Relaxed point defects in BaSr2O3 (P-3m1)

Each is one defect in a periodic cell, named by the atoms that it adds and removes. Nearby atoms may have rearranged, and its site needn't be the most stable one. Unless it was free, the lattice is the bulk crystal's, which may come from another functional.

One O vacancy (Ba9O26Sr18, charge +2), relaxed in r2SCAN:
53
Lattice="-11.1941 0 0 -5.5971 -9.6944 0 -5.5971 3.2315 9.1947" pbc="T T T"
Ba -5.596 -3.316 0.121
Ba -7.536 0.041 0.119
Ba -3.662 0.043 0.119
O -14.884 -8.642 1.629
O -7.507 -8.646 1.628
O -5.597 -5.336 1.623
O -11.196 -8.642 1.652
O -13.075 -5.397 1.692
O -9.314 -5.395 1.69
O -11.194 -2.134 1.689
O -7.447 -2.144 1.652
O -3.744 -2.144 1.652
Sr -16.794 -7.543 3.136
Sr -13.042 -7.509 3.128
Sr -9.348 -7.509 3.127
Sr -14.891 -4.307 3.124
Sr -7.499 -4.306 3.126
Sr -13.042 -1.114 3.132
Sr -9.347 -1.114 3.129
Sr -11.193 -4.306 3.152
Sr -5.598 -1.081 3.151
O -18.613 -6.491 4.626
O -14.973 -6.493 4.626
O -11.196 -6.483 4.595
O -16.791 -3.231 4.6
O -13.077 -3.228 4.599
O -9.311 -3.224 4.602
O -7.459 -0.005 4.596
O -3.737 -0.005 4.597
O -11.192 0.057 4.631
Sr -16.792 -5.218 5.95
Sr -13.21 0.988 5.948
Sr -9.179 0.989 5.95
Sr -13.071 -5.398 6.071
Sr -9.321 -5.397 6.069
Sr -14.923 -2.158 6.064
Sr -7.464 -2.156 6.067
Sr -11.197 -2.142 6.064
Sr -5.598 1.077 6.065
O -18.612 -4.367 7.51
O -14.973 -4.364 7.511
O -11.194 -4.308 7.532
O -16.789 -1.081 7.498
O -13.036 -1.014 7.516
O -9.353 -1.013 7.513
O -14.86 2.138 7.512
O -7.53 2.134 7.515
Ba -16.794 -3.223 9.193
Ba -13.074 -3.228 9.158
Ba -9.314 -3.226 9.158
Ba -18.643 -0.016 9.192
Ba -14.94 -0.01 9.193
Ba -5.597 3.217 9.155

One O vacancy (Ba9O26Sr18, charge +1, atomic moments summing to 0.2 μB), relaxed in r2SCAN:
53
Lattice="-11.1941 0 0 -5.5971 -9.6944 0 -5.5971 3.2315 9.1947" pbc="T T T"
Ba -5.597 -3.285 0.075
Ba -7.508 0.023 0.081
Ba -3.688 0.023 0.08
O -14.909 -8.629 1.647
O -7.482 -8.631 1.648
O -11.195 -8.632 1.664
O -13.067 -5.392 1.682
O -9.321 -5.391 1.681
O -5.597 -5.363 1.65
O -11.194 -2.148 1.682
O -7.452 -2.149 1.666
O -3.742 -2.15 1.667
Sr -16.792 -7.542 3.139
Sr -13.05 -7.519 3.133
Sr -9.34 -7.518 3.133
Sr -14.901 -4.313 3.131
Sr -11.193 -4.309 3.142
Sr -7.489 -4.312 3.132
Sr -13.045 -1.099 3.13
Sr -9.343 -1.099 3.13
Sr -5.598 -1.078 3.149
O -18.642 -6.475 4.599
O -14.942 -6.475 4.599
O -11.196 -6.474 4.593
O -16.792 -3.237 4.597
O -13.069 -3.228 4.593
O -9.32 -3.227 4.593
O -14.924 -0.002 4.599
O -11.194 0.017 4.603
O -7.465 -0.003 4.6
Sr -16.792 -5.282 5.992
Sr -13.15 1.023 5.99
Sr -9.239 1.023 5.99
Sr -13.067 -5.392 6.063
Sr -9.322 -5.392 6.061
Sr -14.923 -2.161 6.062
Sr -11.195 -2.153 6.064
Sr -7.465 -2.161 6.062
Sr -5.597 1.079 6.06
O -18.638 -4.333 7.512
O -14.948 -4.333 7.512
O -11.194 -4.314 7.525
O -16.791 -1.08 7.503
O -13.052 -1.053 7.512
O -9.335 -1.053 7.51
O -14.899 2.145 7.511
O -7.491 2.142 7.51
Ba -16.792 -3.223 9.188
Ba -13.068 -3.229 9.174
Ba -9.322 -3.227 9.175
Ba -18.651 -0.006 9.188
Ba -14.933 -0.005 9.187
Ba -5.599 3.219 9.177

One Ba vacancy (Ba8O27Sr18, charge -2), loosely relaxed in r2SCAN:
53
Lattice="-11.1941 0 0 -5.5971 -9.6944 0 -5.5971 3.2315 9.1947" pbc="T T T"
Ba -13.188 -9.692 0.001
Ba -3.796 -6.575 -0.001
Ba -11.195 -6.464 0.018
Ba -1.801 -3.119 0
O -11.192 -8.624 1.664
O -13.064 -5.382 1.662
O -9.321 -5.382 1.662
O -5.599 -5.386 1.664
O -7.464 -2.154 1.661
O -3.732 -2.152 1.663
O -14.804 -8.547 1.805
O -7.584 -8.546 1.804
O -11.194 -2.294 1.804
Sr -16.791 -7.587 3.066
Sr -14.916 -4.314 3.122
Sr -7.472 -4.312 3.127
Sr -13.019 -1.055 3.067
Sr -9.369 -1.054 3.069
Sr -5.601 -1.067 3.126
Sr -13.054 -7.536 3.164
Sr -9.334 -7.534 3.166
Sr -11.193 -4.313 3.165
O -11.195 0.001 4.544
O -11.196 -6.462 4.649
O -14.938 -6.433 4.597
O -7.447 -6.433 4.597
O -16.789 -3.232 4.6
O -13.094 -3.236 4.598
O -9.296 -3.231 4.598
O -7.447 -0.026 4.597
O -3.751 -0.028 4.594
Sr -11.196 -2.147 6.026
Sr -13.056 1.072 6.025
Sr -9.336 1.073 6.026
Sr -16.792 -5.402 6.067
Sr -13.019 -5.412 6.132
Sr -9.369 -5.413 6.129
Sr -14.914 -2.146 6.068
Sr -7.474 -2.148 6.067
Sr -5.597 1.125 6.13
O -11.193 -4.167 7.387
O -14.802 2.082 7.391
O -7.587 2.081 7.389
O -18.657 -4.308 7.529
O -14.929 -4.307 7.528
O -16.792 -1.078 7.529
O -13.065 -1.078 7.532
O -9.323 -1.08 7.531
O -11.196 2.158 7.531
Ba -14.797 -6.462 9.191
Ba -12.996 -3.345 9.19
Ba -11.193 0 9.178
Ba -14.993 0.111 9.194

One Sr vacancy (Ba9O27Sr17, charge -2), relaxed in r2SCAN:
53
Lattice="-11.1941 0 0 -5.5971 -9.6944 0 -5.5971 3.2315 9.1947" pbc="T T T"
Ba -14.964 -6.49 0.139
Ba -7.418 -6.49 0.14
Ba -11.192 0.05 0.144
O -14.701 -8.744 1.528
O -7.685 -8.745 1.528
O -5.594 -5.127 1.526
O -11.193 -8.614 1.681
O -13.045 -5.379 1.688
O -9.337 -5.38 1.689
O -11.192 -2.168 1.686
O -7.466 -2.158 1.681
O -3.726 -2.157 1.68
Sr -13.096 -7.544 3.132
Sr -9.289 -7.544 3.131
Sr -14.943 -4.345 3.135
Sr -7.441 -4.342 3.133
Sr -5.595 -1.078 3.119
Sr -13.04 -1.044 3.132
Sr -9.343 -1.044 3.132
Sr -11.191 -4.308 3.159
O -11.191 -6.466 4.606
O -13.058 -3.234 4.608
O -9.325 -3.233 4.608
O -5.595 -3.228 4.588
O -7.457 -0.005 4.588
O -3.734 -0.005 4.587
O -14.74 -6.361 4.705
O -7.643 -6.362 4.701
O -11.193 -0.215 4.702
Sr -16.789 -5.451 5.913
Sr -13.006 1.104 5.919
Sr -9.379 1.105 5.918
Sr -13.033 -5.375 6.11
Sr -9.349 -5.376 6.111
Sr -14.906 -2.169 6.073
Sr -11.191 -2.183 6.112
Sr -7.479 -2.168 6.075
Sr -5.597 1.096 6.073
O -11.192 2.152 7.32
O -18.652 -4.281 7.54
O -14.92 -4.278 7.542
O -16.789 -1.08 7.516
O -13.088 -1.096 7.54
O -9.299 -1.095 7.541
O -14.953 2.132 7.54
O -7.434 2.136 7.541
O -11.192 -4.313 7.609
Ba -11.193 0.058 9.121
Ba -13.008 3.198 9.122
Ba -9.379 3.199 9.122
Ba -16.788 -3.254 9.181
Ba -14.907 0.007 9.181
Ba -7.477 0.008 9.18

One Sr vacancy (Ba9O27Sr17, charge -1, atomic moments summing to 0.9 μB), relaxed in r2SCAN:
53
Lattice="-11.1941 0 0 -5.5971 -9.6944 0 -5.5971 3.2315 9.1947" pbc="T T T"
Ba -14.956 -6.476 0.124
Ba -7.426 -6.481 0.122
Ba -11.196 0.033 0.131
O -14.705 -8.74 1.533
O -7.682 -8.739 1.534
O -5.596 -5.139 1.535
O -11.192 -8.614 1.684
O -13.054 -5.389 1.685
O -9.326 -5.389 1.684
O -11.191 -2.158 1.684
O -7.468 -2.159 1.682
O -3.725 -2.156 1.685
Sr -13.075 -7.548 3.131
Sr -9.311 -7.546 3.131
Sr -14.935 -4.324 3.124
Sr -7.449 -4.321 3.128
Sr -13.048 -1.058 3.127
Sr -9.333 -1.059 3.131
Sr -5.598 -1.078 3.125
Sr -11.191 -4.31 3.152
O -11.193 -6.465 4.602
O -16.787 -3.241 4.589
O -13.059 -3.234 4.602
O -9.326 -3.234 4.603
O -7.465 0.001 4.594
O -3.724 -0.001 4.589
O -14.748 -6.364 4.708
O -7.632 -6.366 4.703
O -11.193 -0.209 4.705
Sr -16.789 -5.425 5.941
Sr -13.025 1.091 5.94
Sr -9.362 1.093 5.939
Sr -13.033 -5.369 6.109
Sr -9.349 -5.373 6.104
Sr -14.91 -2.165 6.076
Sr -11.194 -2.186 6.11
Sr -7.472 -2.168 6.072
Sr -5.592 1.091 6.072
O -11.194 2.157 7.347
O -18.66 -4.289 7.538
O -14.917 -4.286 7.539
O -16.791 -1.08 7.514
O -13.08 -1.09 7.536
O -9.304 -1.091 7.533
O -14.946 2.143 7.536
O -7.438 2.143 7.534
O -11.188 -4.321 7.58
Ba -11.19 0.05 9.132
Ba -13.012 3.198 9.129
Ba -9.37 3.198 9.128
Ba -16.789 -3.247 9.181
Ba -14.915 0.002 9.179
Ba -7.473 0.005 9.182

One interstitial Ba atom (Ba10O27Sr18, charge +2), loosely relaxed in r2SCAN:
55
Lattice="-11.1941 0 0 -5.5971 -9.6944 0 -5.5971 3.2315 9.1947" pbc="T T T"
Ba -7.46 -6.425 0.06
Ba -9.294 -3.252 0.065
Ba -5.642 -3.258 0.055
O -15.095 -8.717 1.534
O -11.036 -8.715 1.533
O -13.067 -5.198 1.518
O -7.461 -8.609 1.595
O -9.328 -5.39 1.645
O -11.189 -2.155 1.594
O -3.745 -2.167 1.587
O -7.461 -2.14 1.648
O -5.593 -5.387 1.651
Ba -13.067 -7.543 2.337
Sr -9.312 -7.547 3.049
Sr -11.188 -4.291 3.043
Sr -13.07 -1.079 3.015
Sr -16.812 -7.546 3.057
Sr -14.931 -4.288 3.06
Sr -7.467 -4.308 3.139
Sr -9.347 -1.098 3.059
Sr -5.576 -1.096 3.056
O -14.988 -6.432 4.543
O -11.131 -6.426 4.542
O -13.053 -3.19 4.523
O -7.462 -0.064 4.544
O -11.243 -0.029 4.52
O -3.691 -0.021 4.526
O -7.466 -6.464 4.551
O -9.334 -3.238 4.557
O -5.603 -3.235 4.555
Sr -13.061 -7.534 5.181
Sr -16.802 -5.384 5.966
Sr -9.318 -5.386 5.974
Sr -7.467 -2.163 5.965
Sr -14.906 -2.147 5.952
Sr -11.214 -2.139 5.965
Sr -13.059 1.053 5.961
Sr -9.725 0.844 6.143
Sr -13.065 -4.93 6.162
Sr -5.204 0.845 6.151
O -14.934 -4.245 7.445
O -11.191 -4.248 7.44
O -16.736 -1.111 7.444
O -13.069 -1.083 7.431
O -9.382 -1.107 7.449
O -14.873 2.114 7.445
O -11.249 2.116 7.446
O -7.467 2.168 7.435
O -18.654 -4.302 7.545
Ba -16.706 -3.18 8.992
Ba -9.419 -3.185 8.983
Ba -13.065 3.136 8.974
Ba -14.899 -6.476 9.111
Ba -11.221 -6.478 9.102
Ba -7.457 0.034 9.107

One interstitial Sr atom (Ba9O27Sr19, charge +2), relaxed in r2SCAN:
55
Lattice="-11.1941 0 0 -5.5971 -9.6944 0 -5.5971 3.2315 9.1947" pbc="T T T"
Ba -7.457 -6.461 0.001
Ba -3.736 -6.46 0.003
Ba -9.323 -3.229 0.002
Ba -1.874 -3.23 0.001
Ba -7.461 -0.01 0.004
Ba -3.735 -0.015 0.002
Ba -11.196 -6.466 0.096
O -14.874 -8.589 1.671
O -11.194 -8.635 1.701
O -7.518 -8.591 1.67
O -13.075 -5.378 1.701
O -9.313 -5.379 1.699
O -5.597 -5.345 1.697
O -11.196 -2.214 1.678
O -7.423 -2.18 1.699
O -3.775 -2.183 1.701
Sr -11.196 0.002 2.252
Sr -13.048 -7.537 3.139
Sr -9.34 -7.536 3.141
Sr -14.944 -4.303 3.119
Sr -11.193 -4.324 3.138
Sr -7.446 -4.301 3.12
Sr -5.6 -1.097 3.117
Sr -16.791 -7.108 3.323
Sr -13.435 -1.296 3.314
Sr -8.956 -1.295 3.314
O -11.195 -6.464 4.629
O -14.926 -6.41 4.616
O -7.46 -6.409 4.616
O -13.111 -3.26 4.614
O -9.279 -3.256 4.617
O -16.792 -3.233 4.624
O -11.194 0.001 4.563
O -7.418 -0.035 4.618
O -3.781 -0.037 4.617
Sr -13.135 -5.344 5.971
Sr -9.255 -5.344 5.97
Sr -5.598 0.988 5.97
Sr -11.197 -2.147 6.055
Sr -13.052 1.065 6.052
Sr -9.339 1.067 6.054
Sr -16.79 -5.327 6.174
Sr -14.975 -2.189 6.176
Sr -7.413 -2.189 6.175
O -11.194 -4.246 7.429
O -14.868 2.118 7.432
O -7.522 2.118 7.434
O -13.065 -1.082 7.506
O -9.325 -1.082 7.504
O -11.197 2.153 7.498
O -18.661 -4.316 7.566
O -14.923 -4.316 7.569
O -16.791 -1.074 7.566
Ba -11.194 -6.467 8.495
Ba -11.193 0 9.145

O in place of one Ba atom (Ba8O28Sr18, charge -2), loosely relaxed in r2SCAN:
54
Lattice="-11.1941 0 0 -5.5971 -9.6944 0 -5.5971 3.2315 9.1947" pbc="T T T"
Ba -14.956 -6.565 0.01
Ba -7.366 -6.599 0.014
Ba -11.163 -6.461 0.038
Ba -12.987 -3.132 0.037
Ba -9.391 -3.096 0.014
Ba -7.545 0.002 0.012
Ba -3.59 -0.01 0.04
O -11.142 -8.625 1.675
O -13.028 -5.363 1.678
O -9.3 -5.386 1.681
O -5.573 -5.387 1.676
O -7.439 -2.157 1.676
O -3.713 -2.159 1.688
O -14.768 -8.542 1.82
O -7.587 -8.534 1.864
O -11.174 -2.326 1.867
Sr -16.779 -7.579 3.055
Sr -7.458 -4.321 3.143
Sr -12.995 -1.055 3.064
Sr -9.342 -1.069 3.054
Sr -13.035 -7.542 3.193
Sr -9.321 -7.525 3.191
Sr -14.895 -4.326 3.154
Sr -11.165 -4.332 3.192
Sr -5.581 -1.063 3.152
O -11.183 -0.008 4.531
O -14.929 -6.454 4.599
O -18.616 -6.433 4.613
O -13.075 -3.257 4.637
O -16.764 -3.231 4.611
O -9.267 -3.232 4.613
O -14.944 -0.025 4.64
O -7.442 -0.034 4.601
O -11.187 -6.474 4.703
Sr -11.183 -2.152 6.034
Sr -9.429 1.002 5.959
Sr -13.038 1.06 6.033
Sr -16.763 -5.41 6.079
Sr -14.894 -2.155 6.092
Sr -7.455 -2.147 6.082
Sr -12.972 -5.391 6.175
Sr -9.342 -5.411 6.163
Sr -5.545 1.128 6.172
O -7.768 1.965 7.234
O -11.137 -4.108 7.397
O -14.708 2.083 7.402
O -18.622 -4.306 7.548
O -13.057 -1.089 7.549
O -9.318 -1.073 7.52
O -11.171 2.137 7.52
O -14.899 -4.328 7.556
O -16.779 -1.069 7.553
O -6.709 2.565 8.096
Ba -11.187 -0.011 9.18

O in place of one Ba atom (Ba8O28Sr18, charge -4), relaxed in r2SCAN:
54
Lattice="-11.1941 0 0 -5.5971 -9.6944 0 -5.5971 3.2315 9.1947" pbc="T T T"
Ba -11.106 -6.54 0.031
Ba -9.311 -3.3 0.015
Ba -13.787 -9.522 0.168
O -16.049 -8.149 0.293
O -5.616 -5.286 1.608
O -3.764 -2.203 1.574
O -7.746 -8.68 1.745
O -11.214 -8.623 1.696
O -12.984 -5.406 1.737
O -7.517 -2.217 1.688
O -9.383 -5.418 1.759
O -11.166 -2.359 1.803
O -8.944 0.833 2.468
Sr -16.621 -7.806 2.704
Sr -13.083 -1.077 3.031
Sr -7.471 -4.438 3.115
Sr -14.976 -4.311 3.095
Sr -5.672 -1.058 3.104
Sr -12.913 -7.504 3.231
Sr -9.306 -7.546 3.18
Sr -11.205 -4.354 3.228
Sr -9.354 -1.294 3.196
O -14.967 -6.397 4.52
O -13.206 -3.191 4.482
O -11.292 -0.044 4.459
O -7.548 -6.438 4.645
O -5.616 -3.261 4.585
O -3.768 -0.077 4.586
O -11.158 -6.529 4.705
O -9.248 -3.315 4.658
O -7.279 -0.137 4.765
Sr -9.343 1.057 5.871
Sr -16.864 -5.468 6.038
Sr -13.144 -5.447 6.036
Sr -11.267 -2.062 5.966
Sr -13.066 1.099 5.988
Sr -14.914 -2.195 6.057
Sr -7.428 -2.199 6.083
Sr -5.579 1.072 6.149
Sr -9.48 -5.388 6.253
O -11.405 -4.135 6.922
O -9.407 -0.989 7.38
O -14.841 1.93 7.444
O -11.169 2.098 7.361
O -7.64 2.086 7.351
O -14.96 -4.364 7.479
O -13.074 -1.109 7.479
O -18.645 -4.314 7.583
O -16.817 -1.141 7.606
Ba -12.663 -3.662 9.092
Ba -9.199 -2.93 9.139
Ba -11.304 0.098 9.119
Ba -9.391 3.208 9.135
Ba -7.336 0.242 9.172

O in place of one Ba atom (Ba8O28Sr18, charge -1, atomic moments summing to 0.9 μB), loosely relaxed in r2SCAN:
54
Lattice="-11.1941 0 0 -5.5971 -9.6944 0 -5.5971 3.2315 9.1947" pbc="T T T"
Ba -14.951 -6.561 0.029
Ba -7.384 -6.588 0.024
Ba -11.165 -6.464 0.028
Ba -5.596 -3.243 0.001
Ba -9.381 -3.119 0.019
Ba -7.543 -0.006 0.02
Ba -12.995 -3.167 0.064
Ba -3.62 -0.008 0.06
O -11.148 -8.629 1.667
O -13.039 -5.365 1.668
O -9.298 -5.385 1.672
O -5.569 -5.399 1.686
O -7.445 -2.153 1.685
O -3.712 -2.161 1.692
O -14.769 -8.539 1.819
O -7.583 -8.534 1.861
O -11.18 -2.324 1.855
Sr -16.782 -7.576 3.064
Sr -7.454 -4.319 3.144
Sr -13.007 -1.061 3.073
Sr -9.34 -1.076 3.058
Sr -13.025 -7.543 3.191
Sr -9.324 -7.522 3.189
Sr -14.903 -4.317 3.153
Sr -11.159 -4.331 3.185
Sr -5.582 -1.07 3.153
O -11.183 -0.016 4.55
O -14.916 -6.462 4.616
O -18.616 -6.444 4.615
O -13.068 -3.251 4.634
O -16.766 -3.235 4.613
O -9.278 -3.227 4.615
O -14.935 -0.023 4.635
O -7.447 -0.021 4.612
O -11.185 -6.466 4.685
Sr -11.184 -2.141 6.035
Sr -9.423 1.002 5.963
Sr -13.03 1.055 6.036
Sr -16.768 -5.404 6.091
Sr -12.996 -5.355 6.119
Sr -9.328 -5.41 6.143
Sr -14.902 -2.155 6.093
Sr -7.449 -2.151 6.088
Sr -5.527 1.109 6.135
O -7.724 1.997 7.246
O -11.154 -4.129 7.372
O -14.727 2.077 7.382
O -16.781 -1.057 7.549
O -9.313 -1.067 7.528
O -11.158 2.136 7.528
O -18.637 -4.313 7.552
O -14.889 -4.335 7.554
O -13.052 -1.094 7.55
O -6.685 2.597 8.087

O in place of one Ba atom (Ba8O28Sr18, charge -3, atomic moments summing to 0.9 μB), loosely relaxed in r2SCAN:
54
Lattice="-11.1941 0 0 -5.5971 -9.6944 0 -5.5971 3.2315 9.1947" pbc="T T T"
Ba -13.49 -9.639 0.023
Ba -11.134 -6.513 0.028
O -16.11 -8.502 0.294
O -3.758 -2.199 1.63
O -11.243 -8.634 1.675
O -13.022 -5.399 1.703
O -9.344 -5.417 1.705
O -5.611 -5.353 1.652
O -7.489 -2.171 1.654
O -7.746 -8.637 1.816
O -11.186 -2.361 1.811
O -14.659 -8.621 2.084
Sr -16.759 -7.702 2.862
Sr -13.059 -1.076 3.039
Sr -7.483 -4.379 3.116
Sr -14.945 -4.331 3.12
Sr -9.369 -1.137 3.086
Sr -5.635 -1.07 3.107
Sr -12.981 -7.519 3.21
Sr -9.354 -7.543 3.174
Sr -11.2 -4.347 3.183
O -13.141 -3.228 4.544
O -11.227 -0.017 4.482
O -7.485 -6.464 4.586
O -14.949 -6.438 4.58
O -9.291 -3.25 4.598
O -5.609 -3.249 4.593
O -7.413 -0.067 4.638
O -3.78 -0.073 4.594
O -11.188 -6.489 4.681
Sr -16.839 -5.456 6.042
Sr -11.228 -2.107 5.994
Sr -13.056 1.062 5.996
Sr -9.361 1.055 5.981
Sr -13.07 -5.429 6.1
Sr -14.902 -2.181 6.073
Sr -7.47 -2.167 6.055
Sr -5.603 1.09 6.139
Sr -9.44 -5.419 6.209
O -11.278 -4.129 7.152
O -14.819 1.96 7.354
O -7.642 2.069 7.366
O -18.646 -4.312 7.518
O -14.932 -4.341 7.511
O -16.819 -1.115 7.544
O -13.066 -1.115 7.5
O -9.367 -1.054 7.467
O -11.223 2.121 7.463
Ba -11.262 0.016 9.139
Ba -12.794 -3.58 9.166
Ba -9.274 -3.144 9.181
Ba -14.945 -0.009 9.19
Ba -7.369 0.169 9.184
Ba -9.34 3.216 9.176

O in place of one Sr atom (Ba9O28Sr17, charge -2), loosely relaxed in r2SCAN:
54
Lattice="-11.1941 0 0 -5.5971 -9.6944 0 -5.5971 3.2315 9.1947" pbc="T T T"
Ba -11.182 0.048 0.147
Ba -14.959 -6.491 0.2
Ba -7.397 -6.487 0.151
O -7.886 -8.864 1.393
O -14.643 -8.744 1.544
O -5.56 -5.083 1.542
O -11.166 -8.604 1.672
O -13.006 -5.364 1.7
O -9.307 -5.376 1.708
O -11.166 -2.157 1.702
O -7.445 -2.151 1.691
O -3.695 -2.15 1.673
O -6.835 -8.271 2.251
Sr -13.055 -7.543 3.128
Sr -14.913 -4.321 3.132
Sr -7.409 -4.337 3.139
Sr -5.556 -1.063 3.105
Sr -9.319 -1.03 3.138
Sr -9.249 -7.513 3.155
Sr -11.157 -4.296 3.172
Sr -12.986 -1.039 3.151
O -11.149 -6.458 4.613
O -16.754 -3.211 4.596
O -13.025 -3.209 4.612
O -9.302 -3.226 4.624
O -14.89 0.009 4.588
O -7.418 0.005 4.596
O -14.71 -6.351 4.705
O -7.629 -6.318 4.762
O -11.142 -0.233 4.762
Sr -16.773 -5.43 5.893
Sr -12.958 1.119 5.871
Sr -9.347 1.092 5.894
Sr -13.005 -5.363 6.107
Sr -9.331 -5.349 6.139
Sr -14.881 -2.163 6.083
Sr -11.156 -2.19 6.135
Sr -7.451 -2.162 6.085
Sr -5.568 1.102 6.082
O -11.178 2.151 7.289
O -14.898 -4.289 7.544
O -16.755 -1.068 7.515
O -7.426 2.15 7.538
O -18.629 -4.261 7.569
O -11.175 -4.307 7.642
O -13.067 -1.127 7.581
O -9.267 -1.088 7.561
O -14.963 2.153 7.582
Ba -9.456 3.144 8.978
Ba -11.185 0.045 9.123
Ba -13.007 3.198 9.12
Ba -16.768 -3.25 9.194
Ba -14.888 0.006 9.188
Ba -7.457 0.011 9.191

O in place of one Sr atom (Ba9O28Sr17, charge -4), relaxed in r2SCAN:
54
Lattice="-11.1941 0 0 -5.5971 -9.6944 0 -5.5971 3.2315 9.1947" pbc="T T T"
Ba -11.194 -6.507 0.022
Ba -9.304 -3.239 0.024
Ba -1.893 -3.236 0.026
Ba -14.989 -6.513 0.233
Ba -7.396 -6.518 0.231
Ba -11.198 0.048 0.22
O -5.593 -7.571 1.268
O -14.402 -8.919 1.641
O -7.985 -8.917 1.641
O -5.601 -4.811 1.636
O -11.191 -8.591 1.693
O -7.49 -2.182 1.69
O -3.708 -2.178 1.695
O -13.004 -5.362 1.767
O -9.381 -5.364 1.767
O -11.194 -2.223 1.762
Sr -13.081 -7.569 3.145
Sr -9.309 -7.568 3.15
Sr -14.95 -4.334 3.141
Sr -7.439 -4.329 3.147
Sr -13.062 -1.056 3.14
Sr -9.325 -1.055 3.141
Sr -5.602 -1.082 3.117
Sr -11.193 -4.314 3.206
O -16.787 -3.192 4.635
O -14.968 -0.038 4.64
O -7.422 -0.032 4.645
O -11.198 -6.499 4.658
O -14.737 -6.363 4.711
O -7.651 -6.363 4.712
O -13.09 -3.224 4.652
O -9.3 -3.221 4.654
O -11.195 -0.223 4.708
Sr -16.792 -5.46 5.904
Sr -13.009 1.092 5.911
Sr -9.384 1.094 5.911
Sr -13.04 -5.384 6.144
Sr -9.351 -5.386 6.139
Sr -14.907 -2.181 6.117
Sr -11.197 -2.187 6.134
Sr -7.478 -2.181 6.111
Sr -5.594 1.087 6.109
O -11.197 2.146 7.246
O -11.192 -4.307 7.429
O -18.613 -4.319 7.528
O -14.973 -4.321 7.529
O -13.086 -1.037 7.519
O -9.3 -1.039 7.516
O -14.907 2.106 7.531
O -7.482 2.102 7.527
O -16.793 -1.085 7.575
Ba -11.192 0.069 9.09
Ba -12.988 3.171 9.094
Ba -9.4 3.17 9.093

O in place of one Sr atom (Ba9O28Sr17, charge -1, atomic moments summing to 0.9 μB), loosely relaxed in r2SCAN:
54
Lattice="-11.1941 0 0 -5.5971 -9.6944 0 -5.5971 3.2315 9.1947" pbc="T T T"
Ba -7.419 -6.461 0.107
Ba -11.159 0.032 0.122
Ba -14.942 -6.489 0.17
O -7.829 -8.846 1.454
O -14.652 -8.745 1.536
O -5.577 -5.102 1.534
O -11.148 -8.603 1.675
O -13.026 -5.367 1.694
O -9.299 -5.381 1.695
O -7.443 -2.155 1.69
O -11.172 -2.148 1.694
O -3.687 -2.14 1.675
O -6.799 -8.259 2.304
Sr -13.049 -7.534 3.136
Sr -14.906 -4.327 3.144
Sr -7.429 -4.324 3.141
Sr -5.556 -1.06 3.11
Sr -9.306 -1.047 3.124
Sr -9.283 -7.499 3.162
Sr -11.159 -4.304 3.159
Sr -13.005 -1.097 3.16
O -11.149 -6.458 4.611
O -16.759 -3.224 4.592
O -13.028 -3.212 4.609
O -9.306 -3.221 4.618
O -14.881 0.009 4.589
O -7.432 0.003 4.589
O -14.719 -6.35 4.704
O -11.162 -0.231 4.745
O -7.633 -6.319 4.763
Sr -16.767 -5.419 5.904
Sr -12.991 1.123 5.896
Sr -9.322 1.107 5.9
Sr -13.001 -5.367 6.098
Sr -9.339 -5.344 6.143
Sr -14.897 -2.162 6.082
Sr -11.156 -2.206 6.138
Sr -7.446 -2.161 6.084
Sr -5.574 1.093 6.076
O -11.17 2.139 7.312
O -16.756 -1.067 7.518
O -9.288 -1.08 7.543
O -7.431 2.154 7.544
O -18.635 -4.271 7.566
O -14.89 -4.295 7.556
O -11.182 -4.302 7.629
O -13.056 -1.117 7.572
O -14.955 2.152 7.577
Ba -9.439 3.156 8.996
Ba -11.18 0.053 9.124
Ba -12.994 3.199 9.125
Ba -16.771 -3.242 9.193
Ba -18.642 0.007 9.183
Ba -14.894 0.009 9.19

O in place of one Sr atom (Ba9O28Sr17, charge -3, atomic moments summing to 0.9 μB), loosely relaxed in r2SCAN:
54
Lattice="-11.1941 0 0 -5.5971 -9.6944 0 -5.5971 3.2315 9.1947" pbc="T T T"
Ba -11.165 -6.502 0.002
Ba -9.28 -3.285 0.013
Ba -1.894 -3.265 0.006
Ba -11.175 -0.045 0.09
Ba -15.004 -6.54 0.234
Ba -7.265 -6.604 0.359
O -14.492 -8.805 1.503
O -7.939 -8.79 1.575
O -5.622 -4.935 1.591
O -11.224 -8.596 1.694
O -13.038 -5.369 1.722
O -9.343 -5.383 1.718
O -11.206 -2.196 1.71
O -3.714 -2.16 1.685
O -7.498 -2.142 1.689
O -16.559 -7.94 1.811
Sr -13.095 -7.536 3.148
Sr -14.957 -4.317 3.145
Sr -7.462 -4.293 3.15
Sr -5.605 -1.066 3.103
Sr -13.041 -0.986 3.114
Sr -9.385 -0.986 3.109
Sr -9.35 -7.548 3.159
Sr -11.203 -4.285 3.177
O -11.21 -6.459 4.643
O -13.069 -3.223 4.631
O -9.333 -3.213 4.633
O -5.606 -3.191 4.615
O -7.457 -0.013 4.606
O -3.769 -0.02 4.623
O -14.74 -6.341 4.715
O -7.664 -6.342 4.698
O -11.205 -0.23 4.738
Sr -16.794 -5.445 5.883
Sr -13.017 1.104 5.895
Sr -9.384 1.105 5.904
Sr -13.05 -5.357 6.138
Sr -9.352 -5.361 6.132
Sr -14.894 -2.183 6.109
Sr -11.209 -2.191 6.149
Sr -7.491 -2.168 6.104
Sr -5.61 1.077 6.078
O -11.205 2.158 7.261
O -16.795 -1.067 7.541
O -13.087 -1.074 7.545
O -9.308 -1.067 7.54
O -14.922 2.107 7.525
O -7.482 2.11 7.528
O -18.649 -4.287 7.554
O -14.941 -4.3 7.555
O -11.194 -4.33 7.582
Ba -11.193 0.059 9.083
Ba -12.96 3.156 9.072
Ba -9.402 3.163 9.086
